Relaxed structures: amorphous SiO2/HfO2 with an oxide layer of 75% La and 25% Gd

Each slab has the added oxide between SiO2 below and HfO2 above. Learned potentials melted, quenched and relaxed it. DFT then relaxed only its middle, for up to 12 steps.

A slab (Gd2Hf24La6O108Si24), relaxed in r2SCAN:
164
Lattice="10.5 0 0 0 10.5 0 0 0 29" pbc="T T F"
O 2.17 0.05 5.099
O 4.675 0.869 5.124
O 9.89 1.242 5.058
O 7.197 1.579 5.301
O 4.207 8.718 5.46
O 5.341 3.475 5.579
Si 3.661 10.243 5.729
Si 0.76 0.581 5.751
Si 5.706 1.906 5.844
O 4.379 6.017 5.838
O 2.787 3.875 5.94
Si 8.631 1.666 6.051
Si 4.265 4.461 6.293
Si 4.683 7.5 6.45
O 0.191 9.733 6.458
O 8.65 3.185 6.64
O 0.354 4.46 6.609
O 1.183 1.843 6.676
O 6.298 7.531 6.712
Si 1.56 3.396 6.888
O 8.454 5.859 7.015
Si 9.352 4.511 7.244
O 8.646 0.603 7.293
O 3.704 10.429 7.354
O 5.608 1.663 7.461
Si 7.62 7.162 7.599
O 8.622 8.437 7.596
Si 9.533 9.768 7.6
O 3.813 7.754 7.806
O 4.452 4.374 7.917
Si 4.726 0.668 8.384
O 2.054 3.38 8.433
O 9.582 4.357 8.84
O 2.426 5.818 8.773
Si 3.17 4.402 8.933
O 10.243 9.98 9.029
O 7.662 6.55 9.147
O 5.74 10.01 9.055
Si 3.186 7.188 9.189
Si 9.007 5.707 9.705
O 10.235 6.751 9.765
O 4.294 1.185 9.892
O 4.483 6.734 10.085
O 2.041 7.944 10.051
O 3.691 4.255 10.467
Si 10.462 10.31 10.585
Si 5.2 10.38 10.553
O 1.427 0.422 10.897
O 6.119 4.708 10.916
Si 0.687 7.454 10.879
O 9.352 0.849 11.125
Si 4.693 5.474 11.06
O 4.213 9.208 11.078
O 8.677 5.214 11.203
O 10.433 8.857 11.367
O 7.655 2.793 11.628
O 6.098 0.376 11.775
Si 7.444 4.396 11.855
O 2.167 2.604 12.138
O 0.854 6.566 12.206
Si 8.847 1.88 12.3
Si 1.818 1.048 12.359
La 4.588 2.689 12.473
O 4.342 5.646 12.599
Si 3.735 9.362 12.628
O 3.372 0.497 12.748
O 9.93 2.866 12.994
O 7.65 8.105 13.199
O 2.506 8.597 13.219
La 1.349 4.457 13.33
O 7.059 4.726 13.359
O 0.826 0.501 13.503
O 8.212 0.95 13.47
Hf 6.966 9.835 13.46
O 5.023 9.125 13.581
La 0.357 8.616 14.046
La 5.957 6.607 14.177
O 3.558 3.295 14.25
La 10.119 1.882 15.307
O 0.613 4.135 15.413
O 9.376 9.761 15.37
O 6.738 9.627 15.452
O 4.228 7.449 15.644
La 3.656 9.772 15.865
O 4.759 1.357 16.091
O 1.474 8.625 16.055
O 1.885 1.441 16.164
Hf 3.442 2.806 16.188
O 5.618 5.417 16.295
Si 8.089 10.101 16.253
O 3.155 4.907 16.387
O 8.066 1.206 16.486
Si 4.025 6.263 16.719
Gd 1.119 4.84 17.555
O 2.641 6.817 17.721
O 7.958 9.4 17.736
Gd 6.306 1.467 17.933
O 10.328 2.729 17.875
O 4.881 3.262 17.919
O 2.404 2.997 18.04
O 10.429 6.794 17.955
Hf 1.242 8.406 18.039
O 2.615 10.115 17.985
O 5.253 9.811 18.085
O 0.028 10.125 18.083
Hf 6.192 4.875 18.18
O 4.955 6.71 18.157
Hf 1.316 1.258 18.319
O 7.587 3.526 18.399
O 7.541 6.404 18.473
Hf 6.476 8.225 18.642
O 7.991 1.165 19.464
Hf 9.158 2.88 19.489
Hf 3.698 3.141 19.628
Hf 9.239 6.71 19.566
Hf 9.136 10.05 19.57
Hf 3.862 10.109 19.612
O 2.591 4.909 19.69
Hf 3.567 6.637 19.695
O 2.582 8.371 19.756
O 2.645 1.319 19.855
O 9.978 4.812 19.893
O 5.128 1.361 19.984
O 5.212 4.839 20.014
O 10.44 8.336 20.025
O 7.896 8.411 19.997
O 10.473 1.3 20.058
O 5.14 8.311 20.141
O 4 3.08 21.704
O 9.252 3.073 21.7
O 3.993 6.589 21.708
O 9.245 6.583 21.701
O 3.991 10.087 21.705
O 9.242 10.084 21.698
O 1.279 3.081 21.892
O 6.528 3.082 21.892
O 1.271 6.583 21.899
O 6.52 6.584 21.902
O 1.27 10.084 21.899
O 6.519 10.082 21.901
Hf 0.157 1.333 22.184
Hf 5.407 1.334 22.187
Hf 0.162 4.829 22.183
Hf 5.411 4.831 22.189
Hf 0.156 8.334 22.185
Hf 5.405 8.335 22.193
Hf 2.744 3.081 23.287
Hf 7.996 3.078 23.283
Hf 2.742 6.583 23.29
Hf 7.995 6.581 23.286
Hf 2.74 10.085 23.289
Hf 7.992 10.082 23.285
O 1.593 1.337 23.714
O 4.035 1.334 23.662
O 6.845 1.335 23.713
O 9.285 1.328 23.658
O 1.599 4.831 23.712
O 4.039 4.832 23.657
O 6.851 4.83 23.713
O 9.29 4.828 23.651
O 1.593 8.334 23.712
O 4.034 8.339 23.665
O 6.846 8.332 23.715
O 9.286 8.333 23.656

A slab (Gd2Hf24La6O108Si24), relaxed in r2SCAN:
164
Lattice="10.5 0 0 0 10.5 0 0 0 30" pbc="T T F"
O 2.688 8.373 5.454
O 5.634 8.903 5.493
O 8.114 7.74 5.551
O 8.917 5.226 5.786
O 0.233 7.231 5.775
O 9.83 2.774 5.998
O 2.514 5.866 6.123
O 7.098 3.295 6.202
Si 9.237 6.753 6.213
Si 4.132 8.754 6.155
O 1.936 1.716 6.274
Si 1.753 7.309 6.301
Si 7.04 8.724 6.297
O 4.945 4.82 6.444
O 4.581 2.198 6.463
Si 8.638 3.799 6.499
O 7.721 10.191 6.516
Si 0.407 1.832 6.825
O 3.812 10.216 6.763
O 10.269 0.332 6.87
Si 5.612 3.394 6.867
Si 3.354 1.25 6.975
Si 3.883 5.871 7.019
O 4.424 7.41 7.043
Si 8.854 0.055 7.629
O 9.16 6.843 7.836
O 6.888 8.104 7.819
O 1.863 7.658 7.92
O 8.757 3.938 8.126
O 0.353 2.418 8.364
O 3.043 1.366 8.543
O 8.46 1.379 8.479
O 5.71 3.415 8.471
O 3.432 5.638 8.573
Si 8.254 7.881 8.691
O 9.001 9.326 8.674
Si 9.342 2.672 8.957
Si 2.546 6.866 9.198
O 1.14 6.605 10.036
Si 3.497 1.335 10.067
Si 5.387 3.64 10.072
O 3.517 7.756 10.108
O 8.853 7.438 10.189
O 4.736 0.318 10.263
O 3.98 2.844 10.451
O 9.141 2.492 10.579
O 5.521 5.093 10.694
O 2.184 0.722 10.817
Si 10.435 7.474 10.774
O 6.557 2.815 10.88
O 7.25 0.298 11.04
O 0.558 8.994 11.027
Si 7.742 1.844 11.3
O 5.526 8.705 11.538
Si 5.718 10.344 11.477
Si 4.044 8.005 11.621
Si 1.642 9.988 11.749
O 10.265 6.728 12.179
O 2.971 9.12 12.236
O 4.083 6.728 12.588
O 0.888 4.318 12.766
La 6.33 5.543 12.845
O 5.282 0.483 12.882
O 8.101 1.967 12.864
O 1.147 0.257 13.079
Si 10.279 5.461 13.18
La 10.374 2.246 13.304
O 8.779 4.921 13.456
Gd 2.625 5.695 14.039
O 4.866 4.396 14.3
O 6.895 7.201 14.403
O 0.443 5.97 14.564
La 6.6 1.235 14.684
La 3.303 10.156 14.663
O 2.364 7.797 14.824
O 7.786 9.768 14.841
O 4.291 1.922 15.266
Si 6.751 8.562 15.289
O 5.314 9.323 15.299
O 9.611 1.68 15.389
O 10.019 8.261 15.41
Si 4.269 3.527 15.593
O 2.752 4.168 15.699
Si 1.108 8.207 15.783
La 8.91 6.185 15.899
O 1.384 9.82 16.068
O 7.592 4.173 16.413
Gd 9.383 10.082 16.47
O 10.227 4.384 16.741
O 7.321 8.088 16.771
O 7.543 1.131 16.94
Hf 9.034 2.845 16.922
O 5.036 3.804 17.015
O 1.108 7.269 17.142
La 1.701 4.491 17.888
Hf 6.517 4.546 18.136
O 10.37 2.047 18.302
O 5.635 6.33 18.422
O 8.196 6.111 18.503
O 2.707 2.469 18.629
O 0.405 9.71 18.618
O 8.336 9.669 18.621
O 2.901 6.35 18.717
O 5.793 9.646 18.651
O 2.93 9.749 18.697
Hf 7.006 0.775 18.847
O 7.851 2.877 18.751
Hf 6.872 7.903 18.836
Hf 1.761 8.054 18.909
Hf 1.534 0.868 19.085
O 0.013 4.44 19.749
O 5.322 4.212 19.781
O 5.327 1.211 19.907
O 0.129 7.649 20.039
Hf 4.283 6.122 20.099
Hf 4.339 9.69 20.137
Hf 3.988 2.742 20.187
Hf 9.412 2.731 20.162
Hf 9.327 6.01 20.177
Hf 9.58 9.591 20.186
O 5.39 7.891 20.334
O 0.172 0.935 20.541
O 8.145 0.883 20.555
O 8.13 7.921 20.565
O 2.903 8.021 20.647
O 2.883 0.891 20.677
O 8.184 4.41 20.737
O 2.955 4.46 20.665
O 4.067 2.677 22.273
O 9.318 2.669 22.276
O 4.073 6.169 22.273
O 9.322 6.172 22.273
O 4.072 9.667 22.276
O 9.321 9.669 22.275
O 1.542 2.67 22.471
O 6.792 2.671 22.47
O 1.548 6.172 22.465
O 6.797 6.172 22.472
O 1.545 9.671 22.471
O 6.795 9.669 22.467
Hf 2.658 0.921 22.76
Hf 7.909 0.921 22.759
Hf 2.66 4.421 22.757
Hf 7.909 4.421 22.759
Hf 2.664 7.922 22.759
Hf 7.913 7.921 22.76
Hf 0.072 2.669 23.859
Hf 5.321 2.671 23.857
Hf 0.079 6.17 23.855
Hf 5.326 6.17 23.859
Hf 0.076 9.668 23.859
Hf 5.329 9.669 23.857
O 4.032 0.926 24.228
O 9.281 0.921 24.232
O 4.029 4.424 24.234
O 9.282 4.423 24.23
O 4.037 7.92 24.233
O 9.288 7.922 24.233
O 1.222 0.919 24.286
O 6.472 0.919 24.282
O 1.222 4.421 24.28
O 6.471 4.419 24.283
O 1.228 7.919 24.282
O 6.478 7.922 24.285

A slab (Gd2Hf24La6O108Si24), relaxed in r2SCAN:
164
Lattice="10.5 0 0 0 10.5 0 0 0 30" pbc="T T F"
O 8.064 9.692 5.471
O 6.904 7.275 5.712
O 8.141 2.042 5.912
O 1.685 6.778 5.982
O 9.667 7.594 5.986
O 1.143 9.414 5.976
O 4.306 6.373 6.108
Si 8.178 8.204 6.176
O 1.596 1.596 6.29
O 2.412 4.269 6.35
Si 8.206 0.493 6.466
Si 0.683 7.931 6.51
Si 2.838 5.842 6.636
O 10.346 3.455 6.665
Si 5.647 7.048 6.764
Si 0.858 0.258 6.858
Si 1.409 3.101 6.923
O 9.749 0.4 6.98
Si 8.802 3.103 6.989
O 8.108 4.556 7.164
O 5.395 8.51 7.494
O 6.993 0.261 7.561
O 7.948 8.412 7.797
O 6.148 6.028 7.912
O 0.767 7.976 8.14
O 2.857 6.079 8.229
Si 6.639 9.309 8.229
O 8.52 2.298 8.385
O 1.36 10.481 8.38
O 1.627 2.932 8.51
Si 7.375 5.182 8.481
Si 0.899 9.18 9.231
O 6.852 3.969 9.415
O 5.788 1.858 9.469
O 4.369 4.271 9.468
O 8.338 6.001 9.486
Si 7.341 2.416 9.561
Si 3.244 5.429 9.671
O 6.505 9.611 9.78
Si 1.988 3.012 10.044
O 9.948 9.183 9.992
Si 4.802 2.901 10.29
O 3.317 2.162 10.44
O 2.022 4.609 10.364
O 1.96 9.089 10.431
O 3.589 6.566 10.726
O 7.887 1.95 11.028
O 0.818 2.473 10.974
Si 8.566 5.702 11.089
O 9.446 4.323 11.234
Si 6.518 9.18 11.323
O 5.516 7.961 11.409
Si 9.565 8.48 11.408
O 9.644 6.875 11.509
O 5.3 3.086 11.796
O 8.048 8.899 11.774
Si 10.476 3.367 12
O 7.29 5.683 12.018
Si 4.167 7.335 12.011
Si 1.799 9.359 12.028
O 5.911 10.283 12.366
O 3.041 8.428 12.54
O 0.218 8.998 12.471
O 1.915 0.322 12.637
Si 8.133 2.068 12.659
O 9.764 2.142 12.798
O 0.643 4.125 13.247
La 3.737 1.592 13.337
O 3.298 3.999 13.33
O 8.088 0.593 13.439
Gd 5.85 4.66 13.416
O 4.547 6.561 13.354
O 7.553 3.244 13.527
O 1.642 6.364 13.803
Si 2.032 4.8 13.925
Si 6.609 10.486 13.854
Gd 0.069 0.51 14.385
O 5.81 1.197 14.533
La 9.542 5.627 14.829
O 6.793 9.187 14.752
O 3.723 9.959 14.8
O 7.11 5.862 15.058
La 3.131 7.71 15.057
O 1.996 1.696 15.199
O 1.028 9.381 15.55
O 1.917 4.594 15.558
O 4.7 3.604 15.796
Hf 7.004 7.574 15.944
O 9.004 7.632 16.055
O 9.744 1.314 16.196
Hf 2.602 10.483 16.307
O 5.012 7.308 16.416
Hf 2.897 3.14 16.532
O 9.663 4.755 16.743
La 6.036 1.44 16.872
O 3.79 1.369 17.119
O 3.267 8.941 17.407
La 5.408 5.037 17.58
La 10.287 8.6 17.787
Hf 10.29 1.52 18.041
O 1.264 3.07 18.013
O 6.836 3.252 17.969
O 6.835 7.037 17.991
O 1.266 0.086 18.064
O 6.214 9.858 18.069
O 1.005 6.586 18.215
O 3.602 3.805 18.355
Hf 4.887 8.26 18.413
Hf 10.497 4.775 18.473
O 8.928 0.21 18.597
O 4.027 6.46 18.893
O 9.44 2.991 19.102
O 8.947 5.355 19.573
O 8.734 8.384 19.592
Hf 7.442 10.057 19.71
Hf 2.473 2.962 19.797
Hf 7.612 3.34 19.768
Hf 7.618 6.782 19.83
Hf 2.298 6.898 19.766
Hf 2.381 10.283 19.818
O 3.582 1.345 19.887
O 3.592 8.694 19.927
O 1.026 1.49 20.24
O 6.783 1.485 20.175
O 1.422 4.921 20.185
O 6.404 4.977 20.191
O 6.222 8.391 20.247
O 1.085 8.534 20.191
O 2.281 3.226 21.878
O 7.537 3.223 21.886
O 2.286 6.722 21.878
O 7.537 6.716 21.883
O 2.281 10.219 21.877
O 7.531 10.226 21.885
O 5.007 3.222 22.072
O 10.257 3.226 22.082
O 5.01 6.722 22.08
O 10.258 6.726 22.075
O 5.005 10.225 22.08
O 10.251 10.222 22.07
Hf 0.867 1.472 22.358
Hf 6.122 1.474 22.369
Hf 0.872 4.976 22.363
Hf 6.124 4.971 22.366
Hf 0.871 8.476 22.36
Hf 6.12 8.473 22.366
Hf 3.534 3.222 23.462
Hf 8.785 3.223 23.473
Hf 3.534 6.721 23.466
Hf 8.787 6.722 23.468
Hf 3.531 10.222 23.465
Hf 8.785 10.222 23.467
O 2.235 1.472 23.831
O 7.488 1.476 23.845
O 2.236 4.978 23.841
O 7.488 4.972 23.844
O 2.238 8.474 23.835
O 7.49 8.472 23.836
O 4.676 1.477 23.89
O 9.93 1.468 23.886
O 4.678 4.968 23.885
O 9.932 4.978 23.891
O 4.679 8.472 23.89
O 9.932 8.475 23.888

A slab (Gd2Hf24La6O108Si24), relaxed in r2SCAN:
164
Lattice="10.5 0 0 0 10.5 0 0 0 30" pbc="T T F"
O 3.106 8.949 5.476
O 0.48 10.253 5.505
O 5.95 8.423 5.627
O 4.925 0.256 5.956
O 8.492 9.428 6.063
O 8.967 1.576 6.205
Si 4.584 9.181 6.154
Si 1.683 9.349 6.199
O 7.892 6.78 6.302
Si 9.61 0.079 6.383
Si 7.364 8.308 6.471
O 0.907 7.991 6.592
O 6.48 2.259 6.719
O 8.209 4.13 6.895
O 10.202 5.732 7.014
Si 8.014 2.541 7.127
Si 5.309 1.259 7.16
Si 8.597 5.654 7.246
O 3.987 2.076 7.529
O 2.145 10.183 7.511
Si 0.682 6.831 7.67
O 4.511 8.769 7.748
O 10.131 0.107 7.941
O 2.105 6.207 8.042
O 7.072 8.589 8.054
O 5.833 0.377 8.423
Si 1.116 0.447 8.504
O 1.533 2.036 8.489
O 8.243 2.182 8.699
Si 3.064 2.583 8.727
Si 5.747 9.278 8.693
O 3.358 4.165 8.794
O 8.265 6.064 8.796
O 0.012 7.313 9.075
Si 2.675 5.5 9.362
Si 9.159 6.803 9.942
O 1.324 10.322 10.007
O 3.75 2.071 10.078
O 3.708 6.437 10.161
O 6.226 9.141 10.245
Si 8.266 1.883 10.272
O 3.779 9.146 10.327
O 1.534 4.908 10.366
O 8.488 0.278 10.452
O 8.604 8.133 10.712
O 9.399 2.893 10.911
La 5.113 3.756 10.933
O 6.341 5.726 11.034
Si 7.656 9.45 10.955
Si 2.394 9.71 11.043
O 6.911 2.229 11.111
O 9.297 5.643 11.081
Si 3.687 7.712 11.183
O 2.174 8.18 11.71
Si 1.703 4.215 11.847
O 1.918 2.6 11.868
Si 9.367 4.222 11.888
O 2.695 0.167 12.313
O 4.807 7.479 12.319
Si 6.06 6.395 12.447
O 3.055 4.812 12.464
O 7.273 9.777 12.506
O 0.31 4.405 12.645
Si 2.953 1.698 12.729
O 4.521 2.202 12.788
O 8.266 3.891 13.046
La 7.035 1.627 13.407
O 5.612 5.146 13.427
O 7.291 6.989 13.364
O 9.268 0.328 13.856
O 2.544 1.989 14.331
Gd 8.089 8.796 14.31
La 3.921 4.081 14.5
La 7.567 5.108 14.945
O 6.107 3.001 15.272
Si 9.755 0.574 15.351
O 6.51 9.945 15.41
O 2.421 5.501 15.644
O 3.895 10.458 15.62
O 4.618 7.955 15.748
O 9.755 4.727 15.846
O 0.772 0.62 15.949
O 8.859 1.833 15.902
Si 5.083 9.466 16.02
Hf 2.652 1.279 16.206
O 9.28 9.729 16.165
O 8.091 7.223 16.273
O 4.943 5.219 16.603
Hf 0.774 5.642 16.716
Hf 3.579 6.673 16.807
O 1.476 7.682 16.781
O 3.699 2.797 16.925
Hf 5.76 3.432 17.217
Hf 9.455 3.179 17.276
O 7.659 4.006 17.267
O 0.903 3.678 17.427
Gd 0.553 9.416 17.704
O 5.31 9.593 17.663
La 7.597 0.053 17.822
Si 8.501 7.232 17.82
O 2.319 0.469 18.22
O 9.82 6.245 18.196
O 9.607 1.202 18.355
O 5.98 1.732 18.35
O 2.126 5.831 18.395
O 8.959 8.656 18.468
O 4.344 7.008 18.68
O 7.507 6.484 18.882
La 2.71 3.649 18.963
O 5.522 4.105 19.274
Hf 4.404 8.953 19.31
O 9.262 3.594 19.434
O 2.325 8.521 19.633
Hf 9.136 5.45 19.983
O 1.102 2.407 20.123
Hf 5.785 6.197 20.092
Hf 2.246 0.739 20.247
Hf 5.818 2.316 20.24
Hf 2.236 6.651 20.228
O 5.889 8.182 20.229
Hf 9.649 1.704 20.268
O 3.867 2.148 20.282
O 7.597 1.171 20.363
O 0.383 0.036 20.707
O 3.851 5.534 20.746
O 0.546 5.578 20.69
O 3.999 10.242 20.767
O 7.381 5.107 20.866
O 2.229 1.294 22.372
O 5.73 1.294 22.375
O 9.23 1.295 22.375
O 2.231 6.546 22.381
O 5.73 6.542 22.378
O 9.234 6.546 22.378
O 2.234 4.019 22.57
O 5.732 4.015 22.572
O 9.233 4.019 22.575
O 2.233 9.267 22.573
O 5.733 9.265 22.57
O 9.232 9.267 22.572
Hf 0.483 5.134 22.863
Hf 3.983 5.132 22.861
Hf 7.483 5.131 22.86
Hf 0.481 10.382 22.856
Hf 3.984 10.38 22.855
Hf 7.484 10.382 22.859
Hf 2.233 2.543 23.958
Hf 5.732 2.543 23.961
Hf 9.232 2.543 23.961
Hf 2.231 7.796 23.966
Hf 5.732 7.794 23.962
Hf 9.232 7.795 23.963
O 0.482 1.248 24.328
O 3.982 1.248 24.326
O 7.483 1.248 24.333
O 0.481 6.5 24.337
O 3.984 6.498 24.334
O 7.483 6.499 24.331
O 0.485 3.689 24.385
O 3.982 3.689 24.386
O 7.481 3.689 24.387
O 0.482 8.942 24.385
O 3.983 8.941 24.386
O 7.481 8.94 24.386

A slab (Gd2Hf24La6O108Si24), relaxed in r2SCAN:
164
Lattice="10.5 0 0 0 10.5 0 0 0 30" pbc="T T F"
O 5.563 3.87 5.489
O 8.309 4.967 5.503
O 2.836 3.386 5.723
O 0.028 6.51 5.762
O 0.514 9.245 5.878
O 0.252 3.848 5.986
O 1.137 1.319 6.181
Si 7.028 4.199 6.191
Si 9.777 5.136 6.225
O 6.629 0.207 6.383
O 9.182 0.542 6.402
O 7.637 2.713 6.399
Si 4.324 3.213 6.365
O 4.456 1.588 6.494
Si 1.472 2.885 6.459
O 4.326 9.26 6.542
Si 0.607 7.782 6.593
Si 0.201 0.11 6.714
Si 5.103 0.162 6.935
Si 7.81 1.194 6.899
O 2.194 7.564 6.911
O 6.644 5.121 7.486
Si 3.623 8.075 7.481
O 4.559 6.758 7.695
O 4.365 4.037 7.788
O 9.522 5.233 7.812
O 10.154 7.907 7.916
O 1.792 2.909 8.051
Si 5.218 5.362 8.254
O 0.399 10.289 8.335
O 5.194 0.178 8.543
O 7.838 1.337 8.501
O 3.38 8.829 8.907
Si 10.381 8.952 9.148
Si 9.267 4.957 9.364
Si 1.097 3.156 9.522
O 8.356 3.592 9.617
Si 4.532 9.7 9.633
Si 8.719 2.025 9.705
O 10.401 2.004 9.805
O 0.288 4.515 9.754
O 5.335 5.434 9.839
O 9.116 9.438 10.033
O 0.929 8.291 10.162
O 5.733 8.758 10.205
O 8.755 6.139 10.265
O 2.256 3.351 10.695
O 3.803 10.39 10.89
O 8.206 1.174 11.058
O 1.92 6.006 11.097
Si 5.572 5.374 11.432
Si 1.324 7.463 11.492
Si 8.748 10.123 11.455
Si 2.52 4.645 11.731
Si 6.145 8.428 11.733
O 6.251 6.815 11.916
O 6.615 4.304 11.954
O 4.085 5.132 12.086
O 7.549 9.18 12.102
O 2.534 8.312 12.168
Si 3.53 9.57 12.291
La 8.656 5.705 12.527
O 0.104 7.283 12.528
O 9.863 10.301 12.589
O 4.991 8.966 12.725
O 9.162 3.577 12.832
O 2.02 4.208 13.194
O 2.963 0.125 13.315
La 0.312 2.145 13.253
La 6.944 2.421 13.349
O 4.518 2.933 13.552
La 9.935 8.506 14.449
Hf 3.842 4.581 14.541
O 5.757 0.829 14.588
Hf 3.77 1.408 14.615
O 8.848 1.823 14.744
O 8.557 6.789 14.716
O 5.595 5.321 14.753
O 1.731 1.676 14.957
O 2.66 5.909 15.544
O 3.981 3.194 16.078
O 1.273 8.239 16.092
O 9.703 10.218 16.073
Si 9.058 1.227 16.23
O 3.675 0.317 16.291
La 6.953 6.197 16.349
Si 2.459 7.154 16.541
Gd 1.538 0.184 16.605
Gd 5.836 10.429 16.603
O 3.872 7.908 16.86
O 6.983 8.473 16.909
O 10.333 1.942 16.992
O 7.657 1.457 17.073
Si 4.023 2.96 17.717
O 7.796 4.553 17.892
O 5.168 1.787 18.07
O 2.077 6.752 18.15
O 2.448 2.814 18.155
O 4.932 4.191 18.378
O 0.064 4.888 18.401
Hf 7.013 2.881 18.596
Hf 0.413 2.954 18.594
O 2.063 9.528 18.561
La 10.469 8.112 18.712
O 5.267 9.562 18.666
O 8.673 9.783 18.779
Hf 3.75 8.071 18.908
Hf 7.078 8.394 18.93
O 5.582 6.947 19.06
O 8.389 6.89 19.056
O 8.932 2.673 19.295
O 0.417 1.263 19.711
Hf 9.006 5.087 19.785
O 6.976 1.39 20.087
Hf 5.036 5.265 20.147
Hf 1.718 5.449 20.142
Hf 1.988 0.145 20.245
Hf 5.238 0.358 20.218
Hf 8.965 0.581 20.193
O 3.542 1.326 20.258
O 3.412 6.614 20.276
O 6.96 4.299 20.406
O 0.126 6.555 20.382
O 0.259 3.942 20.617
O 3.441 4.16 20.634
O 3.615 9.276 20.628
O 0.07 9.485 20.634
O 6.91 9.334 20.688
O 1.791 0.004 22.234
O 5.296 0.002 22.233
O 8.795 0.006 22.235
O 1.8 5.255 22.247
O 5.299 5.254 22.247
O 8.802 5.259 22.254
O 1.796 2.728 22.439
O 5.298 2.727 22.436
O 8.798 2.731 22.442
O 1.8 7.975 22.431
O 5.298 7.973 22.432
O 8.799 7.978 22.44
Hf 0.049 3.846 22.735
Hf 3.548 3.843 22.728
Hf 7.048 3.845 22.733
Hf 0.05 9.093 22.716
Hf 3.549 9.091 22.714
Hf 7.047 9.091 22.718
Hf 1.795 1.253 23.822
Hf 5.296 1.253 23.821
Hf 8.795 1.253 23.823
Hf 1.801 6.508 23.829
Hf 5.299 6.507 23.83
Hf 8.801 6.51 23.836
O 0.056 5.212 24.211
O 3.551 5.211 24.202
O 7.049 5.212 24.208
O 0.053 7.656 24.25
O 0.043 10.458 24.191
O 3.546 10.46 24.186
O 7.045 10.458 24.19
O 0.046 2.399 24.257
O 3.546 2.401 24.251
O 7.045 2.4 24.255
O 3.55 7.656 24.25
O 7.047 7.655 24.251

A slab (Gd2Hf24La6O108Si24), relaxed in r2SCAN:
164
Lattice="10.5 0 0 0 10.5 0 0 0 29" pbc="T T F"
O 8.124 0.929 5.023
O 9.106 3.44 5.223
O 7.974 6.078 5.167
O 7.489 8.835 5.24
O 5.513 0.102 5.336
O 0.269 1.223 5.295
Si 9.298 1.867 5.661
Si 7.098 10.354 5.684
O 2.879 0.58 5.835
O 4.642 2.486 5.928
Si 8.251 4.642 5.945
Si 7.268 7.373 5.92
O 5.643 7.14 5.96
O 6.774 4.021 6.145
O 1.047 9.253 6.099
Si 1.318 0.357 6.215
Si 4.408 0.924 6.219
O 4.247 4.987 6.182
O 2.831 7.26 6.279
Si 5.257 3.793 6.614
Si 4.265 6.544 6.602
Si 1.547 7.996 7.006
O 7.22 0.104 7.296
O 9.171 1.807 7.281
O 9.016 5.047 7.334
O 0.276 7.023 7.288
O 8.074 7.434 7.354
O 4.71 0.629 7.809
O 1.049 0.831 7.752
Si 9.333 6.546 7.908
O 5.75 8.758 8.113
O 5.366 3.629 8.226
O 4.401 6.579 8.224
Si 10.263 1.562 8.433
O 2.059 8.61 8.413
Si 6.03 10.327 8.35
O 2.837 3.448 8.786
O 0.188 3.016 8.94
Si 5.062 7.703 9.147
Si 4.341 3.551 9.459
O 1.17 5.244 9.514
O 9.501 6.731 9.505
O 9.743 0.64 9.642
Si 1.453 3.673 9.658
O 6.46 0.307 9.842
O 6.292 7.128 9.998
Si 2.333 8.586 10.005
O 3.946 8.38 10.108
O 4.869 2.322 10.437
Si 0.311 6.274 10.393
O 4.384 4.794 10.524
O 1.391 7.436 10.648
Si 6.328 1.676 10.836
O 7.691 2.484 10.885
O 1.911 9.846 10.94
O 1.4 3.2 11.209
La 8.703 10.152 11.262
Si 6.551 6.942 11.582
O 10.213 5.673 11.76
O 6.774 5.288 11.895
Si 5.066 5.14 11.968
O 7.737 7.936 11.957
O 5.014 6.787 12.246
O 6.181 0.939 12.309
Gd 9.606 3.365 12.287
O 10.304 8.955 12.483
Si 1.353 9.556 12.493
La 2.745 2.495 13.077
O 4.609 4.17 13.135
O 1.311 0.518 13.188
O 8.687 1.275 13.173
O 2.283 8.494 13.249
Gd 9.332 7.017 13.388
Si 7.15 1.056 13.667
O 9.023 4.708 13.919
O 0.674 3.188 14.026
O 6.967 10.032 14.28
O 7.197 7.202 14.438
O 6.57 2.175 14.656
La 6.615 4.853 14.883
O 2.984 1.559 15.156
O 0.156 6.645 15.247
La 2.626 7.467 15.167
Si 7.128 8.662 15.191
Hf 0.032 4.517 15.436
O 4.505 6.022 15.537
La 0.796 0.897 15.582
O 2.22 4.772 15.845
O 8.669 8.7 15.779
La 4.955 1.29 16.248
O 5.858 8.719 16.211
O 1.794 9.273 16.244
O 4.929 3.69 16.349
O 8.581 5.318 16.337
Si 3.752 4.863 16.389
O 9.931 3.021 16.61
Hf 9.349 7.177 16.928
O 6.612 0.088 17.916
O 0.606 0.34 17.919
O 10.428 5.366 17.917
O 3.557 7.801 17.875
O 7.058 2.623 17.972
Hf 8.795 3.988 18.037
O 3.84 5.141 18.02
O 3.83 10.254 18.058
O 6.954 5.022 18.202
O 0.208 7.91 18.212
Hf 5.421 8.958 18.171
Hf 1.929 9.149 18.244
O 3.821 2.364 18.253
O 7.877 7.567 18.283
Hf 5.372 3.71 18.592
O 9.199 2.441 19.365
Hf 7.213 1.168 19.456
Hf 3.636 6.503 19.549
Hf 10.479 0.978 19.645
Hf 0.444 6.335 19.618
Hf 7.11 6.358 19.63
O 5.456 7.56 19.615
Hf 3.921 1.019 19.666
O 2.017 7.72 19.85
O 1.995 0.108 20.039
O 5.586 2.298 20.031
O 8.97 5.354 20.026
O 5.348 5.096 20.139
O 1.988 5.174 20.086
O 5.492 10.256 20.097
O 8.913 10.404 20.062
O 0.219 1.079 21.739
O 3.718 1.086 21.736
O 7.219 1.086 21.738
O 0.222 6.329 21.743
O 3.719 6.338 21.741
O 7.218 6.339 21.743
O 0.221 3.803 21.934
O 3.72 3.811 21.937
O 7.223 3.813 21.931
O 0.219 9.053 21.924
O 3.72 9.06 21.938
O 7.218 9.06 21.936
Hf 1.969 4.925 22.226
Hf 5.471 4.929 22.222
Hf 8.973 4.927 22.225
Hf 1.968 10.173 22.218
Hf 5.469 10.177 22.223
Hf 8.97 10.176 22.219
Hf 0.219 2.336 23.324
Hf 3.718 2.338 23.322
Hf 7.22 2.342 23.32
Hf 0.219 7.591 23.323
Hf 3.719 7.588 23.327
Hf 7.219 7.592 23.328
O 1.968 1.044 23.69
O 5.466 1.048 23.693
O 8.968 1.046 23.691
O 5.472 3.489 23.746
O 1.972 6.296 23.697
O 5.467 6.298 23.695
O 8.97 6.298 23.696
O 1.964 8.738 23.749
O 8.973 8.74 23.747
O 1.967 3.485 23.754
O 8.97 3.488 23.751
O 5.47 8.74 23.755
